Relaxed crystal structures

La3Y2Si3 (P63/mcm), relaxed in r2SCAN:
{"group": "P6_3/mcm", "cell": {"a": 8.841, "c": 6.582}, "sites": [["Y", "4d", "1/3", "2/3", 0], ["La", "6g", 0.2579, 0, 0.25], ["Si", "6g", 0.6073, 0, 0.25]]}

Y4ScSi3 (P-31m), relaxed in r2SCAN:
{"group": "P-31m", "cell": {"a": 8.357, "c": 6.243}, "sites": [["Sc", "2c", "1/3", "2/3", 0], ["Y", "2d", "1/3", "2/3", 0.5], ["Y", "6k", 0.2449, 0, 0.2453], ["Si", "6k", 0.6028, 0, 0.2324]]}

CaY4Si3 (P-31m), relaxed in r2SCAN:
{"group": "P-31m", "cell": {"a": 8.477, "c": 6.463}, "sites": [["Y", "2c", "1/3", "2/3", 0], ["Ca", "2d", "1/3", "2/3", 0.5], ["Y", "6k", 0.2459, 0, 0.2507], ["Si", "6k", 0.6078, 0, 0.2394]]}

Y4MgSi3 (P-31m), relaxed in r2SCAN:
{"group": "P-31m", "cell": {"a": 8.367, "c": 6.227}, "sites": [["Mg", "2c", "1/3", "2/3", 0], ["Y", "2d", "1/3", "2/3", 0.5], ["Y", "6k", 0.2503, 0, 0.2418], ["Si", "6k", 0.6071, 0, 0.2437]]}

CaY3ScSi3 (P-31m), relaxed in r2SCAN:
{"group": "P-31m", "cell": {"a": 8.362, "c": 6.334}, "sites": [["Sc", "2c", "1/3", "2/3", 0], ["Ca", "2d", "1/3", "2/3", 0.5], ["Y", "6k", 0.2475, 0, 0.2454], ["Si", "6k", 0.6038, 0, 0.2219]]}

CaY3ScSi3 (P-31m), relaxed in PBEsol:
{"group": "P-31m", "cell": {"a": 8.287, "c": 6.218}, "sites": [["Sc", "2c", "1/3", "2/3", 0], ["Ca", "2d", "1/3", "2/3", 0.5], ["Y", "6k", 0.2477, 0, 0.2455], ["Si", "6k", 0.603, 0, 0.219]]}

CaY3ScSi3 (P-6c2), relaxed in r2SCAN:
{"group": "P-6c2", "cell": {"a": 8.402, "c": 6.247}, "sites": [["Sc", "2c", "1/3", "2/3", 0], ["Ca", "2e", "2/3", "1/3", 0], ["Y", "6k", 0.2482, -0.001, 0.25], ["Si", "6k", 0.5971, -0.016, 0.25]]}
